Relaxed structures: Pm-3m HfRu(111) on R-3m Ca2AsI(0001)

2 cells of HfRu(111) on 2 of Ca2AsI(0001), with [10-1] along [11-20]; the film is strained by −4.0% and −4.0% in the plane and +4.5% along its normal. The learned potential PET-MAD placed the film on the substrate, for up to three pairs of terminations. DFT then relaxed up to 6 Å on each side of the interface, with the rest of the substrate held and the rest of the film rigid, and the same atoms of each slab alone.

The interface (6 As, 12 Ca, 14 Hf, 6 I and 14 Ru atoms), relaxed in r2SCAN+rVV10:
52
Lattice="-2.186 3.7862 0 -6.5579 -3.7862 0 0 0 50.4" pbc="T T F"
I -2.314 1.185 7.54
Ca -2.337 3.697 9.553
Ca -4.257 0.061 9.745
As -6.56 -1.265 10.973
As -4.376 2.517 11.232
Ca -6.616 1.226 12.498
Ca -2.135 1.288 12.58
I -4.372 0 14.79
I 0 0 14.79
Ca -6.558 -1.262 17.048
Ca -2.186 -1.262 17.048
As -4.372 -2.524 18.491
As -2.186 1.262 18.491
Ca -4.372 0 19.935
Ca 0 0 19.935
I -6.558 -1.262 22.193
I -2.186 -1.262 22.193
Ca -4.415 -2.547 24.387
Ca -2.154 1.282 24.446
As -4.391 -0.01 25.777
As -6.548 -3.779 25.908
Ca -2.27 -1.309 27.207
Ca -6.489 -1.221 27.337
I -2.244 1.232 29.197
Ru -2.146 -1.235 30.529
Ru -6.659 -1.316 30.552
Hf -6.557 -3.781 31.236
Hf -4.436 -0.033 31.172
Ru -4.386 -2.528 32.32
Ru -2.238 1.237 32.389
Hf -6.583 -1.272 33.196
Hf -2.229 -1.283 33.197
Ru -4.408 -0.017 34.225
Ru -0.031 -0.014 34.218
Hf -4.409 -2.541 35.14
Hf -2.221 1.246 35.145
Ru -6.595 -1.279 36.143
Ru -2.223 -1.279 36.143
Hf -4.409 -0.017 37.114
Hf -0.037 -0.017 37.114
Ru -4.409 -2.543 38.085
Ru -2.223 1.243 38.085
Hf -6.595 -1.282 39.072
Hf -2.223 -1.282 39.072
Ru -4.409 -0.022 40.041
Ru -0.037 -0.022 40.041
Hf -6.597 1.238 41.078
Hf -2.225 1.238 41.078
Ru -6.597 -1.286 41.914
Ru -4.411 2.5 41.914
Hf -4.414 -0.022 42.915
Hf -0.042 -0.022 42.915

The strained slab of Pm-3m HfRu(111) alone (14 Hf and 14 Ru atoms), relaxed in r2SCAN+rVV10:
28
Lattice="-2.186 3.7862 0 -6.5579 -3.7862 0 0 0 25.6" pbc="T T F"
Ru -6.607 -1.277 6.659
Ru -2.234 -1.276 6.659
Hf -4.416 -0.012 7.324
Hf -0.044 -0.012 7.324
Ru -4.417 -2.537 8.386
Ru -2.231 1.249 8.386
Hf -6.606 -1.278 9.261
Hf -2.234 -1.278 9.261
Ru -4.419 -0.015 10.293
Ru -0.047 -0.015 10.293
Hf -4.42 -2.542 11.214
Hf -2.234 1.245 11.215
Ru -6.603 -1.279 12.207
Ru -2.231 -1.279 12.207
Hf -4.417 -0.017 13.178
Hf -0.045 -0.017 13.178
Ru -4.417 -2.543 14.149
Ru -2.231 1.243 14.149
Hf -6.603 -1.282 15.136
Hf -2.231 -1.282 15.136
Ru -4.417 -0.022 16.105
Ru -0.045 -0.022 16.105
Hf -4.419 -2.548 17.142
Hf -2.233 1.238 17.142
Ru -6.605 -1.286 17.978
Ru -2.233 -1.286 17.978
Hf -4.422 -0.022 18.978
Hf -0.05 -0.022 18.978

The interface (6 As, 12 Ca, 14 Hf, 6 I and 14 Ru atoms), relaxed in r2SCAN+rVV10:
52
Lattice="-2.186 3.7862 0 -6.5579 -3.7862 0 0 0 50.4" pbc="T T F"
I -2.314 1.185 6.585
Ca -2.337 3.697 8.598
Ca -4.257 0.061 8.79
As -6.56 -1.265 10.018
As -4.376 2.517 10.277
Ca -6.616 1.226 11.543
Ca -2.135 1.288 11.625
I -4.372 0 13.835
I 0 0 13.835
Ca -6.558 -1.262 16.093
Ca -2.186 -1.262 16.093
As -4.372 -2.524 17.537
As -2.186 1.262 17.537
Ca -4.372 0 18.98
Ca 0 0 18.98
I -6.558 -1.262 21.238
I -2.186 -1.262 21.238
Ca -4.343 -2.492 23.516
Ca -2.206 1.266 23.477
As -6.547 -3.762 24.865
As -4.372 0.017 25.004
Ca -6.61 -1.273 26.328
Ca -2.111 -1.2 26.423
I -2.113 1.335 28.41
Hf -4.199 -2.249 31.446
Hf -2.025 1.527 31.402
Ru -6.393 -0.992 32.452
Ru -2.018 -0.991 32.466
Hf -6.394 -3.516 33.25
Hf -4.201 0.274 33.264
Ru -4.207 -2.253 34.309
Ru -2.018 1.535 34.325
Hf -6.393 -0.991 35.255
Hf -2.018 -0.989 35.256
Ru -6.39 -3.513 36.267
Ru -4.206 0.272 36.265
Hf -4.207 -2.252 37.22
Hf -2.021 1.534 37.22
Ru -6.393 -0.99 38.191
Ru -2.021 -0.99 38.191
Hf -6.393 -3.516 39.183
Hf -4.207 0.27 39.183
Ru -4.207 -2.255 40.124
Ru -2.021 1.531 40.124
Hf -6.393 -0.993 41.149
Hf -2.021 -0.993 41.149
Ru -6.392 -3.519 42.008
Ru -4.206 0.267 42.008
Hf -4.206 -2.258 43.094
Hf -2.02 1.529 43.094
Ru -6.388 -0.996 43.776
Ru -2.016 -0.996 43.776

The strained slab of Pm-3m HfRu(111) alone (14 Hf and 14 Ru atoms), relaxed in r2SCAN+rVV10:
28
Lattice="-2.186 3.7862 0 -6.5579 -3.7862 0 0 0 25.6" pbc="T T F"
Hf -4.208 -2.24 6.645
Hf -2.022 1.545 6.644
Ru -6.397 -0.981 7.655
Ru -2.025 -0.981 7.655
Hf -6.395 -3.504 8.455
Hf -4.209 0.283 8.456
Ru -4.21 -2.242 9.506
Ru -2.025 1.544 9.507
Hf -6.397 -0.98 10.456
Hf -2.024 -0.98 10.456
Ru -6.396 -3.504 11.464
Ru -4.21 0.283 11.464
Hf -4.212 -2.243 12.421
Hf -2.026 1.543 12.421
Ru -6.398 -0.981 13.393
Ru -2.026 -0.981 13.393
Hf -6.398 -3.506 14.385
Hf -4.212 0.28 14.385
Ru -4.211 -2.245 15.326
Ru -2.026 1.541 15.326
Hf -6.398 -0.984 16.351
Hf -2.026 -0.984 16.351
Ru -6.397 -3.509 17.209
Ru -4.211 0.277 17.209
Hf -4.211 -2.248 18.296
Hf -2.025 1.538 18.296
Ru -6.393 -0.986 18.978
Ru -2.021 -0.986 18.978
